Relaxed structures from a DFT study of the reaction O-H* + SiH3(NiPr2) → O-SiH3* + HNiPr2 (first ligand exchange) on amorphous InGaZnO4 with 6.9 OH per nm²

They can include metastable forms and reference structures, such as a clean host or a free molecule. Learned potentials proposed many of the starting structures, and made any amorphous part.

A slab (C6Ga12H31In12NO55SiZn12), relaxed in r2SCAN+rVV10 with the first 49 atoms held:
130
Lattice="10.829 0 0 0.3179 10.7511 0 0 0 30" pbc="T T F"
H 6.159 1.301 6.038
H 9.985 6.903 6
O 6.706 1.677 6.732
H 1.831 8.44 6.737
O 10.09 6.826 6.95
O 8.868 9.608 7.05
H 6.772 5.285 7.134
O 2.513 8.651 7.381
H 3.297 10.146 7.561
Zn 3.717 7.121 7.902
Zn 6.086 3.032 8.03
O 6.423 4.947 7.963
O 2.601 5.678 8.016
In 7.698 0.346 8.124
Zn 0.766 6.134 8.088
Ga 9.493 8.29 8.071
O 3.888 10.652 8.162
O 5.386 7.717 8.442
O 4.489 2.702 9.114
O 0.259 7.92 9.051
O 1.716 3.176 9.243
Zn 1.709 9.127 9.236
Ga 4.83 9.322 9.173
O 7.258 2.042 9.269
In 2.622 1.39 9.402
H 9.552 5.044 9.396
O 10.501 5.272 9.447
O 6.345 10.305 9.376
O 8.415 7.617 9.45
In 3.377 4.463 9.578
In 6.727 6.307 9.645
O 9.246 10.389 9.787
O 0.994 0.127 9.881
O 3.435 8.629 10.243
In 5.629 1.426 10.6
O 8.09 4.944 10.619
O 4.987 5.459 10.582
Ga 10.218 0.599 10.681
O 9.913 2.411 10.734
Zn 8.079 2.971 10.749
In 10.23 7.105 10.838
In 7.68 9.351 10.783
In 0.573 3.853 10.89
O 3.678 0.929 11.12
O 2.184 5.177 11.183
Zn 4.381 7.154 11.381
O 6.287 7.765 11.385
O 6.467 2.804 11.964
Zn 2.419 8.977 11.968
O 0.567 8.507 11.877
O 6.587 0.077 11.971
O 1.536 2.359 12.117
O 10.398 5.54 12.215
Zn 5.665 4.571 12.302
Ga 8.675 4.982 12.431
O 8.77 8.32 12.433
O 9.958 0.349 12.521
Ga 2.891 1.191 12.86
O 3.299 7.315 12.904
Ga 7.124 7.544 13.087
Ga 10.276 9.341 13.071
O 8.91 3.31 13.203
O 7.18 5.716 13.217
In 2.304 5.424 13.28
O 3.048 10.104 13.329
In 10.754 2.183 13.452
In 6.531 1.267 13.591
O 4.246 4.589 13.664
O 4.449 1.647 13.86
Zn 4.1 8.603 14.149
O 6.002 8.479 14.196
O 1.628 1.338 14.453
O 0.964 4.055 14.534
Ga 4.699 3.227 14.78
O 1.331 6.576 14.833
O 10.819 9.633 14.811
O 6.583 2.95 15.01
Ga 8.388 3.355 14.999
O 7.42 0.044 15.057
Zn 1.904 10.292 15.172
H 1.874 7.252 15.291
O 9.716 2.105 15.439
O 8.396 7.915 15.401
O 9.09 4.918 15.607
Ga 7.049 9.173 15.552
Zn 9.227 0.3 15.713
O 2.916 8.681 15.736
Ga 0.204 5.335 15.751
In 1.52 2.549 16.108
Zn 10.319 8.418 16.205
O 3.607 3.086 16.277
Ga 8.51 6.425 16.506
H 3.377 8.756 16.579
H 4.648 5.756 16.919
O 10.335 6.69 16.929
O 1.408 0.644 17.01
O 6.154 9.058 17.135
H 3.99 3.299 17.18
O 0.844 4.216 17.196
H 5.5 1.603 17.26
O 9.946 10.027 17.337
H 0.622 0.394 17.515
H 6.461 3.919 17.459
H 7.221 1.621 17.635
H 6.071 9.905 17.583
O 7.207 6.321 17.724
H 6.757 7.181 17.756
C 6.23 1.872 18.025
H 0.298 4.228 17.986
H 9.272 9.925 18.014
Si 4.363 5.487 18.347
C 6.18 3.365 18.36
H 2.899 5.569 18.571
N 4.796 3.812 18.677
H 2.911 1.816 18.822
H 6.059 1.256 18.914
H 8.197 3.421 19.117
H 4.999 6.505 19.22
H 2.162 3.364 19.258
C 7.194 3.703 19.45
C 2.848 2.584 19.596
H 7.199 4.772 19.657
C 4.215 3.183 19.899
H 4.883 2.362 20.167
H 6.989 3.149 20.37
H 2.422 2.123 20.491
H 3.439 4.934 20.934
C 4.156 4.126 21.099
H 5.13 4.571 21.305
H 3.833 3.58 21.988

A slab (C6Ga12H31In12NO55SiZn12), relaxed in r2SCAN+rVV10 with the first 49 atoms held:
130
Lattice="10.829 0 0 0.3179 10.7511 0 0 0 30" pbc="T T F"
H 6.159 1.301 6.038
H 9.985 6.903 6
O 6.706 1.677 6.732
H 1.831 8.44 6.737
O 10.09 6.826 6.95
O 8.868 9.608 7.05
H 6.772 5.285 7.134
O 2.513 8.651 7.381
H 3.297 10.146 7.561
Zn 3.717 7.121 7.902
Zn 6.086 3.032 8.03
O 6.423 4.947 7.963
O 2.601 5.678 8.016
In 7.698 0.346 8.124
Zn 0.766 6.134 8.088
Ga 9.493 8.29 8.071
O 3.888 10.652 8.162
O 5.386 7.717 8.442
O 4.489 2.702 9.114
O 0.259 7.92 9.051
O 1.716 3.176 9.243
Zn 1.709 9.127 9.236
Ga 4.83 9.322 9.173
O 7.258 2.042 9.269
In 2.622 1.39 9.402
H 9.552 5.044 9.396
O 10.501 5.272 9.447
O 6.345 10.305 9.376
O 8.415 7.617 9.45
In 3.377 4.463 9.578
In 6.727 6.307 9.645
O 9.246 10.389 9.787
O 0.994 0.127 9.881
O 3.435 8.629 10.243
In 5.629 1.426 10.6
O 8.09 4.944 10.619
O 4.987 5.459 10.582
Ga 10.218 0.599 10.681
O 9.913 2.411 10.734
Zn 8.079 2.971 10.749
In 10.23 7.105 10.838
In 7.68 9.351 10.783
In 0.573 3.853 10.89
O 3.678 0.929 11.12
O 2.184 5.177 11.183
Zn 4.381 7.154 11.381
O 6.287 7.765 11.385
O 6.467 2.804 11.964
Zn 2.419 8.977 11.968
O 0.566 8.505 11.877
O 6.59 0.076 11.971
O 1.534 2.36 12.123
O 10.401 5.541 12.216
Zn 5.668 4.573 12.294
Ga 8.677 4.983 12.433
O 8.768 8.323 12.436
O 9.967 0.349 12.524
Ga 2.895 1.195 12.861
O 3.297 7.317 12.905
Ga 7.121 7.547 13.089
Ga 10.278 9.341 13.072
O 8.919 3.309 13.194
O 7.18 5.717 13.215
In 2.295 5.433 13.28
O 3.033 10.11 13.329
In 10.764 2.181 13.467
In 6.534 1.258 13.593
O 4.242 4.594 13.651
O 4.453 1.647 13.86
Zn 4.091 8.615 14.149
O 5.994 8.489 14.187
O 1.657 1.358 14.468
O 0.984 4.061 14.552
Ga 4.722 3.238 14.76
O 1.294 6.597 14.822
O 10.807 9.632 14.816
O 6.592 2.941 14.994
Ga 8.394 3.351 14.991
O 7.394 0.049 15.092
Zn 1.887 10.306 15.175
H 1.843 7.271 15.277
O 9.71 2.093 15.426
O 8.376 7.912 15.407
O 9.099 4.926 15.567
Ga 7.028 9.169 15.561
Zn 9.214 0.296 15.726
O 2.9 8.69 15.73
Ga 0.195 5.342 15.758
In 1.588 2.579 16.116
Zn 10.295 8.406 16.199
O 3.679 3.171 16.298
Ga 8.474 6.404 16.491
H 3.355 8.744 16.577
O 10.295 6.681 16.944
O 1.381 0.666 16.995
O 6.123 9.027 17.136
H 4.173 3.076 17.159
O 0.898 4.248 17.195
O 9.924 10.01 17.344
H 7.064 3.812 17.362
H 0.6 0.442 17.519
H 6.085 1.509 17.504
H 8.24 2.504 17.642
O 7.094 6.229 17.617
H 5.961 9.869 17.571
H 6.635 7.082 17.671
H 0.433 4.279 18.034
H 9.233 9.876 17.999
C 7.404 3.063 18.074
H 3.913 0.453 18.428
C 6.297 2.08 18.421
H 3.318 4.817 18.378
N 5.007 2.758 18.775
H 5.789 4.692 18.798
H 2.428 2.292 19.018
H 7.78 3.592 18.953
H 7.716 0.622 19.134
Si 3.742 1.659 19.27
C 5.103 4.104 19.411
C 3.758 4.82 19.375
C 6.793 1.093 19.481
H 6.073 0.297 19.684
H 3.906 5.858 19.677
H 3.038 4.378 20.071
H 7.011 1.595 20.425
H 3.774 1.249 20.702
C 5.64 4.07 20.841
H 6.652 3.672 20.891
H 5.665 5.083 21.248
H 5.001 3.463 21.487

A slab (C6Ga12H31In12NO55SiZn12), relaxed in r2SCAN+rVV10 with the first 49 atoms held:
130
Lattice="10.829 0 0 0.3179 10.7511 0 0 0 30" pbc="T T F"
H 6.159 1.301 6.038
H 9.985 6.903 6
O 6.706 1.677 6.732
H 1.832 8.44 6.737
O 10.09 6.826 6.95
O 8.868 9.608 7.05
H 6.772 5.285 7.134
O 2.513 8.651 7.381
H 3.297 10.146 7.561
Zn 3.717 7.121 7.902
Zn 6.086 3.032 8.03
O 6.423 4.947 7.963
O 2.601 5.678 8.016
In 7.698 0.346 8.124
Zn 0.766 6.134 8.088
Ga 9.493 8.29 8.071
O 3.888 10.652 8.162
O 5.386 7.717 8.442
O 4.489 2.702 9.114
O 0.259 7.92 9.051
O 1.716 3.176 9.243
Zn 1.709 9.127 9.236
Ga 4.83 9.322 9.173
O 7.258 2.042 9.269
In 2.622 1.39 9.402
H 9.552 5.044 9.396
O 10.501 5.272 9.447
O 8.415 7.617 9.45
O 6.345 10.305 9.376
In 3.377 4.463 9.578
In 6.727 6.307 9.645
O 9.246 10.39 9.787
O 0.994 0.127 9.881
O 3.435 8.628 10.243
In 5.629 1.426 10.6
O 8.09 4.944 10.619
O 4.987 5.459 10.582
Ga 10.218 0.599 10.681
O 9.913 2.411 10.734
Zn 8.079 2.971 10.749
In 10.23 7.105 10.838
In 7.68 9.351 10.783
In 0.573 3.853 10.89
O 3.678 0.929 11.12
O 2.184 5.177 11.183
Zn 4.381 7.154 11.381
O 6.286 7.765 11.385
O 6.467 2.804 11.964
Zn 2.419 8.978 11.968
O 0.566 8.508 11.876
O 6.588 0.077 11.972
O 1.536 2.36 12.114
O 10.397 5.54 12.213
Zn 5.665 4.57 12.303
Ga 8.674 4.981 12.432
O 8.769 8.32 12.433
O 9.955 0.349 12.52
Ga 2.892 1.192 12.86
O 3.298 7.314 12.902
Ga 7.124 7.543 13.087
Ga 10.274 9.342 13.07
O 8.907 3.31 13.206
O 7.181 5.715 13.217
In 2.308 5.419 13.278
O 3.055 10.103 13.326
In 10.751 2.184 13.449
In 6.528 1.264 13.596
O 4.254 4.594 13.671
O 4.446 1.651 13.865
Zn 4.102 8.603 14.147
O 6.003 8.478 14.197
O 1.623 1.331 14.442
O 0.962 4.052 14.525
Ga 4.704 3.23 14.79
O 1.339 6.569 14.832
O 10.812 9.633 14.809
O 6.587 2.944 15.017
Ga 8.392 3.353 15.007
O 7.41 0.045 15.073
Zn 1.896 10.288 15.163
H 1.874 7.259 15.281
O 9.72 2.102 15.438
O 8.398 7.911 15.404
O 9.101 4.915 15.611
Ga 7.05 9.167 15.557
Zn 9.22 0.303 15.727
O 2.899 8.672 15.722
Ga 0.214 5.332 15.751
In 1.531 2.544 16.094
Zn 10.324 8.416 16.204
O 3.603 3.108 16.273
Ga 8.52 6.421 16.509
H 3.334 8.729 16.579
O 10.346 6.688 16.93
O 1.426 0.638 16.997
H 3.449 5.622 17.015
O 6.155 9.045 17.142
H 3.855 3.37 17.221
O 0.888 4.223 17.195
O 9.949 10.02 17.339
H 6.357 2.882 17.402
H 0.65 0.396 17.522
H 5.99 9.9 17.55
O 7.217 6.323 17.725
H 6.761 7.18 17.75
H 4.499 1.154 17.89
H 4.177 6.987 17.866
H 0.328 4.198 17.975
C 3.675 6.026 18.003
H 9.276 9.908 18.016
H 5.541 5.086 18.19
C 6.507 2.922 18.485
H 2.73 6.205 18.521
H 6.993 3.864 18.734
H 7.188 2.111 18.755
N 4.132 3.703 18.846
C 4.624 5.117 18.774
C 4.682 1.295 18.959
H 1.8 2.426 19.181
C 5.192 2.709 19.227
H 5.429 0.574 19.301
H 3.753 1.063 19.483
Si 2.669 3.454 19.804
H 1.902 4.711 19.931
H 5.428 6.678 20.022
C 4.967 5.697 20.141
H 5.392 2.8 20.305
H 5.676 5.067 20.68
H 4.072 5.819 20.76
H 3.032 2.975 21.166

A slab (Ga12H16In12O55SiZn12), relaxed in r2SCAN+rVV10 with the first 49 atoms held:
108
Lattice="10.829 0 0 0.3179 10.7511 0 0 0 30" pbc="T T F"
H 6.159 1.301 6.038
H 9.985 6.903 6
O 6.706 1.677 6.732
H 1.831 8.44 6.737
O 10.09 6.826 6.95
O 8.868 9.608 7.05
H 6.772 5.285 7.134
O 2.513 8.651 7.381
H 3.297 10.146 7.561
Zn 3.717 7.121 7.902
Zn 6.086 3.032 8.03
O 6.423 4.947 7.963
O 2.601 5.678 8.016
In 7.698 0.346 8.124
Zn 0.766 6.134 8.088
Ga 9.493 8.29 8.071
O 3.888 10.652 8.162
O 5.386 7.717 8.442
O 4.489 2.702 9.114
O 0.259 7.92 9.051
O 1.716 3.176 9.243
Zn 1.709 9.127 9.236
Ga 4.83 9.322 9.173
O 7.258 2.042 9.269
In 2.622 1.39 9.402
H 9.552 5.044 9.396
O 10.501 5.272 9.447
O 6.345 10.305 9.376
O 8.415 7.617 9.45
In 3.377 4.463 9.578
In 6.727 6.307 9.645
O 9.246 10.389 9.787
O 0.994 0.127 9.881
O 3.435 8.629 10.243
In 5.629 1.426 10.6
O 8.09 4.944 10.619
O 4.987 5.459 10.582
Ga 10.218 0.599 10.681
O 9.913 2.411 10.734
Zn 8.079 2.971 10.749
In 10.23 7.105 10.838
In 7.68 9.351 10.783
In 0.573 3.853 10.89
O 3.678 0.929 11.12
O 2.184 5.177 11.183
Zn 4.381 7.154 11.381
O 6.287 7.765 11.385
O 6.467 2.804 11.964
Zn 2.419 8.977 11.968
O 0.56 8.506 11.885
O 6.592 0.08 11.967
O 1.54 2.358 12.117
O 10.399 5.538 12.211
Zn 5.671 4.573 12.291
Ga 8.679 4.978 12.437
O 9.968 0.342 12.525
O 8.762 8.316 12.468
Ga 2.895 1.186 12.864
O 3.302 7.317 12.904
Ga 7.101 7.54 13.069
Ga 10.28 9.338 13.095
O 8.906 3.295 13.191
O 7.183 5.716 13.217
In 2.308 5.432 13.281
O 3.048 10.105 13.325
In 10.757 2.179 13.446
In 6.551 1.271 13.591
O 4.259 4.6 13.655
O 4.458 1.648 13.866
O 6.006 8.47 14.182
Zn 4.094 8.606 14.166
O 1.63 1.333 14.455
O 0.974 4.069 14.525
Ga 4.729 3.234 14.758
O 1.328 6.602 14.832
O 10.793 9.606 14.847
O 7.446 0.036 15.033
O 6.603 2.955 15.02
Ga 8.406 3.37 14.998
Zn 1.893 10.292 15.199
H 1.864 7.279 15.298
O 9.737 2.125 15.444
O 9.126 4.972 15.495
Ga 6.942 9.236 15.583
Zn 9.23 0.317 15.727
Ga 0.217 5.364 15.742
O 8.286 7.984 15.711
O 2.914 8.694 15.747
In 1.509 2.566 16.094
O 3.627 3.124 16.264
Zn 10.246 8.449 16.306
H 5.023 6.464 16.379
H 3.462 8.823 16.534
Ga 8.497 6.364 16.55
O 5.72 9.386 16.915
O 1.414 0.685 17.016
H 3.827 3.775 16.952
O 10.305 6.675 16.967
O 0.956 4.285 17.177
H 5.685 10.272 17.288
O 9.99 10.101 17.38
H 0.632 0.438 17.531
O 7.192 5.849 17.657
Si 5.586 6.048 17.699
H 0.501 4.346 18.022
H 4.954 4.728 18.03
H 9.338 10.048 18.083
H 5.15 6.994 18.752

A slab (Ga12H16In12O55SiZn12), relaxed in r2SCAN+rVV10 with the first 49 atoms held:
108
Lattice="10.829 0 0 0.3179 10.7511 0 0 0 30" pbc="T T F"
H 6.159 1.301 6.038
H 9.985 6.903 6
O 6.706 1.677 6.732
H 1.831 8.44 6.737
O 10.09 6.826 6.95
O 8.868 9.608 7.05
H 6.772 5.285 7.134
O 2.513 8.651 7.381
H 3.297 10.146 7.561
Zn 3.717 7.121 7.902
Zn 6.086 3.032 8.03
O 6.423 4.947 7.963
O 2.601 5.678 8.016
In 7.698 0.346 8.124
Zn 0.766 6.134 8.088
Ga 9.493 8.29 8.071
O 3.888 10.652 8.162
O 5.386 7.717 8.442
O 4.489 2.702 9.114
O 0.259 7.92 9.051
O 1.716 3.176 9.243
Zn 1.709 9.127 9.236
Ga 4.83 9.322 9.173
O 7.258 2.042 9.269
In 2.622 1.39 9.402
H 9.552 5.044 9.396
O 10.501 5.272 9.447
O 6.345 10.305 9.376
O 8.415 7.617 9.45
In 3.377 4.463 9.578
In 6.727 6.307 9.645
O 9.246 10.389 9.787
O 0.994 0.127 9.881
O 3.435 8.629 10.243
In 5.629 1.426 10.6
O 8.09 4.944 10.619
O 4.987 5.459 10.582
Ga 10.218 0.599 10.681
O 9.913 2.411 10.734
Zn 8.079 2.971 10.749
In 10.23 7.105 10.838
In 7.68 9.351 10.783
In 0.573 3.853 10.89
O 3.678 0.929 11.12
O 2.184 5.177 11.183
Zn 4.381 7.154 11.381
O 6.287 7.765 11.385
O 6.467 2.804 11.964
Zn 2.419 8.977 11.968
O 0.56 8.506 11.885
O 6.592 0.08 11.967
O 1.54 2.359 12.116
O 10.399 5.538 12.211
Zn 5.671 4.573 12.291
Ga 8.679 4.978 12.437
O 9.967 0.342 12.525
O 8.762 8.316 12.468
Ga 2.895 1.186 12.865
O 3.301 7.316 12.904
Ga 7.101 7.54 13.068
Ga 10.28 9.338 13.095
O 8.906 3.296 13.193
O 7.184 5.715 13.217
In 2.308 5.431 13.281
O 3.049 10.104 13.325
In 10.757 2.18 13.445
In 6.551 1.271 13.591
O 4.258 4.598 13.653
O 4.459 1.648 13.864
O 6.007 8.467 14.184
Zn 4.095 8.605 14.166
O 1.629 1.332 14.454
O 0.971 4.068 14.525
Ga 4.729 3.234 14.757
O 1.329 6.6 14.834
O 10.794 9.606 14.847
O 7.446 0.036 15.035
O 6.603 2.956 15.022
Ga 8.406 3.372 15
Zn 1.895 10.292 15.199
H 1.864 7.28 15.298
O 9.737 2.126 15.445
O 9.124 4.973 15.501
Ga 6.942 9.236 15.584
Zn 9.231 0.317 15.725
Ga 0.217 5.365 15.744
O 8.288 7.987 15.718
O 2.914 8.692 15.747
In 1.505 2.564 16.094
O 3.624 3.117 16.26
H 5.036 6.348 16.325
Zn 10.248 8.45 16.308
H 3.463 8.82 16.533
Ga 8.498 6.367 16.557
O 5.713 9.383 16.911
O 1.417 0.684 17.017
H 3.835 3.751 16.96
O 10.307 6.677 16.97
O 0.959 4.286 17.178
H 5.675 10.267 17.285
O 10.001 10.106 17.378
H 0.633 0.433 17.526
O 7.195 5.861 17.671
Si 5.582 5.996 17.671
H 0.512 4.354 18.026
H 4.996 4.663 18.031
H 9.358 10.06 18.09
H 5.074 6.956 18.679

A slab (Ga12H16In12O55SiZn12), relaxed in r2SCAN+rVV10 with the first 49 atoms held:
108
Lattice="10.829 0 0 0.3179 10.7511 0 0 0 30" pbc="T T F"
H 6.159 1.301 6.038
H 9.985 6.903 6
O 6.706 1.677 6.732
H 1.831 8.44 6.737
O 10.09 6.826 6.95
O 8.868 9.608 7.05
H 6.772 5.285 7.134
O 2.513 8.651 7.381
H 3.297 10.146 7.561
Zn 3.717 7.121 7.902
Zn 6.086 3.032 8.03
O 6.423 4.947 7.963
O 2.601 5.678 8.016
In 7.698 0.346 8.124
Zn 0.766 6.134 8.088
Ga 9.493 8.29 8.071
O 3.888 10.652 8.162
O 5.386 7.717 8.442
O 4.489 2.702 9.114
O 0.259 7.92 9.051
O 1.716 3.176 9.243
Zn 1.709 9.127 9.236
Ga 4.83 9.322 9.173
O 7.258 2.042 9.269
In 2.622 1.39 9.402
H 9.552 5.044 9.396
O 10.501 5.272 9.447
O 6.345 10.305 9.376
O 8.415 7.617 9.45
In 3.377 4.463 9.578
In 6.727 6.307 9.645
O 9.246 10.389 9.787
O 0.994 0.127 9.881
O 3.435 8.629 10.243
In 5.629 1.426 10.6
O 8.09 4.944 10.619
O 4.987 5.459 10.582
Ga 10.218 0.599 10.681
O 9.913 2.411 10.734
Zn 8.079 2.971 10.749
In 10.23 7.105 10.838
In 7.68 9.351 10.783
In 0.573 3.853 10.89
O 3.678 0.929 11.12
O 2.184 5.177 11.183
Zn 4.381 7.154 11.381
O 6.287 7.765 11.385
O 6.467 2.804 11.964
Zn 2.419 8.977 11.968
O 0.56 8.506 11.885
O 6.592 0.08 11.967
O 1.54 2.358 12.116
O 10.399 5.538 12.211
Zn 5.671 4.573 12.291
Ga 8.68 4.978 12.437
O 9.968 0.342 12.525
O 8.762 8.316 12.469
Ga 2.895 1.186 12.865
O 3.302 7.317 12.904
Ga 7.101 7.54 13.068
Ga 10.28 9.338 13.095
O 8.906 3.295 13.19
O 7.183 5.715 13.217
In 2.308 5.431 13.281
O 3.048 10.105 13.324
In 10.757 2.179 13.446
In 6.551 1.271 13.591
O 4.259 4.601 13.654
O 4.458 1.649 13.866
O 6.006 8.468 14.183
Zn 4.094 8.606 14.166
O 1.629 1.332 14.454
O 0.975 4.068 14.524
Ga 4.729 3.235 14.758
O 1.327 6.602 14.832
O 10.792 9.606 14.848
O 7.446 0.036 15.034
O 6.603 2.956 15.02
Ga 8.406 3.371 14.997
Zn 1.893 10.292 15.199
H 1.863 7.279 15.298
O 9.736 2.126 15.444
O 9.127 4.974 15.49
Ga 6.94 9.237 15.584
Zn 9.23 0.317 15.727
Ga 0.216 5.364 15.741
O 8.285 7.987 15.721
O 2.914 8.693 15.748
In 1.51 2.565 16.093
O 3.628 3.123 16.265
Zn 10.245 8.449 16.309
H 5.025 6.404 16.354
H 3.463 8.824 16.533
Ga 8.497 6.363 16.551
O 5.711 9.387 16.91
O 1.416 0.685 17.016
H 3.834 3.768 16.956
O 10.305 6.675 16.968
O 0.954 4.285 17.176
H 5.681 10.268 17.291
O 9.995 10.104 17.38
H 0.633 0.437 17.529
O 7.192 5.836 17.653
Si 5.584 6.021 17.685
H 0.504 4.35 18.022
H 4.964 4.701 18.038
H 9.346 10.055 18.087
H 5.132 6.984 18.716

A slab (Ga12H16In12O55SiZn12), relaxed in r2SCAN+rVV10 with the first 49 atoms held:
108
Lattice="10.829 0 0 0.3179 10.7511 0 0 0 30" pbc="T T F"
H 6.159 1.301 6.038
H 9.985 6.903 6
O 6.706 1.677 6.732
H 1.832 8.44 6.737
O 10.09 6.826 6.95
O 8.868 9.608 7.05
H 6.772 5.285 7.134
O 2.513 8.651 7.381
H 3.297 10.146 7.561
Zn 3.717 7.121 7.902
Zn 6.086 3.032 8.03
O 6.423 4.947 7.963
O 2.601 5.678 8.016
In 7.698 0.346 8.124
Zn 0.766 6.134 8.088
Ga 9.493 8.29 8.071
O 3.888 10.652 8.162
O 5.386 7.717 8.442
O 4.489 2.702 9.114
O 0.259 7.92 9.051
O 1.716 3.176 9.243
Zn 1.709 9.127 9.236
Ga 4.83 9.322 9.173
O 7.258 2.042 9.269
In 2.622 1.39 9.402
H 9.552 5.044 9.396
O 10.501 5.272 9.447
O 8.415 7.617 9.45
O 6.345 10.305 9.376
In 3.377 4.463 9.578
In 6.727 6.307 9.645
O 9.246 10.39 9.787
O 0.994 0.127 9.881
O 3.435 8.628 10.243
In 5.629 1.426 10.6
O 8.09 4.944 10.619
O 4.987 5.459 10.582
Ga 10.218 0.599 10.681
O 9.913 2.411 10.734
Zn 8.079 2.971 10.749
In 10.23 7.105 10.838
In 7.68 9.351 10.783
In 0.573 3.853 10.89
O 3.678 0.929 11.12
O 2.184 5.177 11.183
Zn 4.381 7.154 11.381
O 6.286 7.765 11.385
O 6.467 2.804 11.964
Zn 2.419 8.978 11.968
O 0.56 8.506 11.885
O 6.593 0.08 11.967
O 1.541 2.358 12.115
O 10.399 5.538 12.211
Zn 5.671 4.573 12.291
Ga 8.679 4.978 12.437
O 9.967 0.342 12.526
O 8.762 8.316 12.469
Ga 2.895 1.187 12.865
O 3.301 7.317 12.903
Ga 7.101 7.54 13.069
Ga 10.28 9.338 13.095
O 8.905 3.294 13.191
O 7.184 5.716 13.217
In 2.309 5.431 13.281
O 3.048 10.105 13.324
In 10.758 2.181 13.445
In 6.551 1.272 13.591
O 4.259 4.599 13.653
O 4.459 1.649 13.866
O 6.006 8.468 14.184
Zn 4.094 8.606 14.166
O 1.629 1.332 14.454
O 0.974 4.069 14.523
Ga 4.729 3.235 14.759
O 1.331 6.6 14.835
O 10.792 9.605 14.848
O 7.446 0.036 15.034
O 6.603 2.956 15.02
Ga 8.406 3.372 14.998
Zn 1.893 10.292 15.199
H 1.865 7.279 15.301
O 9.738 2.127 15.445
O 9.126 4.976 15.489
Ga 6.938 9.238 15.585
Zn 9.231 0.317 15.725
Ga 0.216 5.364 15.741
O 8.283 7.988 15.725
O 2.914 8.693 15.747
In 1.506 2.564 16.093
O 3.624 3.125 16.263
Zn 10.243 8.45 16.311
H 5.019 6.402 16.365
H 3.464 8.825 16.531
Ga 8.496 6.363 16.551
O 5.705 9.394 16.906
O 1.417 0.684 17.016
H 3.828 3.771 16.954
O 10.304 6.675 16.968
O 0.951 4.283 17.177
H 5.67 10.28 17.278
O 10 10.108 17.379
H 0.633 0.433 17.526
O 7.192 5.831 17.652
Si 5.584 6.011 17.691
H 0.493 4.343 18.02
H 4.966 4.688 18.036
H 9.357 10.065 18.092
H 5.129 6.966 18.727

A slab (Ga12H16In12O55SiZn12), relaxed in r2SCAN+rVV10 with the first 49 atoms held:
108
Lattice="10.829 0 0 0.3179 10.7511 0 0 0 30" pbc="T T F"
H 6.159 1.301 6.038
H 9.985 6.903 6
O 6.706 1.677 6.732
H 1.832 8.44 6.737
O 10.09 6.826 6.95
O 8.868 9.608 7.05
H 6.772 5.285 7.134
O 2.513 8.651 7.381
H 3.297 10.146 7.561
Zn 3.717 7.121 7.902
Zn 6.086 3.032 8.03
O 6.423 4.947 7.963
O 2.601 5.678 8.016
In 7.698 0.346 8.124
Zn 0.766 6.134 8.088
Ga 9.493 8.29 8.071
O 3.888 10.652 8.162
O 5.386 7.717 8.442
O 4.489 2.702 9.114
O 0.259 7.92 9.051
O 1.716 3.176 9.243
Zn 1.709 9.127 9.236
Ga 4.83 9.322 9.173
O 7.258 2.042 9.269
In 2.622 1.39 9.402
H 9.552 5.044 9.396
O 10.501 5.272 9.447
O 8.415 7.617 9.45
O 6.345 10.305 9.376
In 3.377 4.463 9.578
In 6.727 6.307 9.645
O 9.246 10.39 9.787
O 0.994 0.127 9.881
O 3.435 8.628 10.243
In 5.629 1.426 10.6
O 8.09 4.944 10.619
O 4.987 5.459 10.582
Ga 10.218 0.599 10.681
O 9.913 2.411 10.734
Zn 8.079 2.971 10.749
In 10.23 7.105 10.838
In 7.68 9.351 10.783
In 0.573 3.853 10.89
O 3.678 0.929 11.12
O 2.184 5.177 11.183
Zn 4.381 7.154 11.381
O 6.286 7.765 11.385
O 6.467 2.804 11.964
Zn 2.419 8.978 11.968
O 0.567 8.5 11.885
O 6.585 0.077 11.972
O 1.536 2.356 12.112
O 10.4 5.538 12.214
Zn 5.678 4.577 12.287
Ga 8.679 4.978 12.436
O 8.769 8.319 12.439
O 9.961 0.339 12.521
Ga 2.891 1.193 12.862
O 3.299 7.321 12.903
Ga 7.121 7.545 13.084
Ga 10.28 9.334 13.085
O 8.904 3.293 13.185
O 7.182 5.716 13.21
In 2.308 5.435 13.274
O 3.044 10.11 13.326
In 10.748 2.17 13.437
In 6.529 1.255 13.6
O 4.261 4.612 13.653
O 4.441 1.655 13.884
O 6.001 8.49 14.178
Zn 4.097 8.616 14.15
O 1.63 1.342 14.45
O 0.963 4.066 14.517
Ga 4.733 3.249 14.757
O 1.336 6.58 14.842
O 10.81 9.62 14.828
O 6.594 2.938 15.011
Ga 8.394 3.349 14.99
O 7.421 0.039 15.069
Zn 1.891 10.302 15.19
H 1.86 7.276 15.293
O 9.73 2.109 15.432
O 8.371 7.923 15.445
O 9.102 4.943 15.499
Ga 7.019 9.177 15.561
Zn 9.226 0.308 15.736
Ga 0.183 5.346 15.719
O 2.911 8.692 15.734
In 1.507 2.582 16.079
Zn 10.265 8.413 16.235
O 3.617 3.204 16.27
Ga 8.452 6.377 16.48
H 3.397 8.768 16.564
H 3.753 3.927 16.892
O 10.282 6.661 16.933
O 1.432 0.697 17.001
O 6.016 9.055 17.072
O 0.806 4.226 17.21
O 9.958 10.033 17.348
O 7.028 6.085 17.511
H 0.682 0.463 17.565
H 6.552 6.919 17.629
H 5.956 9.879 17.564
H 9.316 9.972 18.06
H 9.456 4.415 18.599
Si 10.93 4.295 18.709
H 0.421 3.004 19.376
H 0.659 5.407 19.507
